Relaxed structures from a DFT study of gaseous HfCpCl; name: chloro(cyclopentadienyl)hafnium

They can include metastable forms and fragments. An ion may have rearranged or come apart. Learned potentials proposed many of the starting structures.

The neutral form of HfCpCl (5 C, 1 Cl, 5 H and 1 Hf atoms, singlet), relaxed in ωB97X-D3(BJ):
12
pbc="F F F"
Hf 1.323 0.419 0.863
C -0.08 -1.287 -0.34
C 0.235 -0.274 -1.273
C -0.403 0.918 -0.855
C -1.11 0.637 0.338
C -0.909 -0.724 0.653
H 0.262 -2.311 -0.375
H 0.849 -0.392 -2.154
H -0.368 1.87 -1.365
H -1.704 1.339 0.905
H -1.312 -1.243 1.511
Cl 3.217 1.048 2.092

The cation of HfCpCl (5 C, 1 Cl, 5 H and 1 Hf atoms, charge +1, doublet), relaxed in ωB97X-D3(BJ):
12
pbc="F F F"
Hf 1.07 0.826 0.94
C 0.265 -1.068 -0.219
C 0.382 -0.035 -1.191
C -0.59 0.952 -0.886
C -1.292 0.542 0.269
C -0.764 -0.703 0.693
H 0.86 -1.969 -0.177
H 1.063 -0.022 -2.03
H -0.755 1.865 -1.444
H -2.093 1.084 0.755
H -1.103 -1.286 1.538
Cl 2.956 -0.187 1.753

The anion of HfCpCl (5 C, 1 Cl, 5 H and 1 Hf atoms, charge -1, doublet), relaxed in ωB97X-D3(BJ):
12
pbc="F F F"
Hf 1.45 0.329 0.708
C -0.839 -0.564 0.82
C -0.206 -1.282 -0.236
C 0.012 -0.379 -1.302
C -0.474 0.882 -0.92
C -0.998 0.782 0.387
H -1.187 -0.978 1.754
H 0.043 -2.332 -0.235
H 0.511 -0.606 -2.233
H -0.403 1.788 -1.506
H -1.447 1.586 0.951
Cl 3.538 0.774 1.814
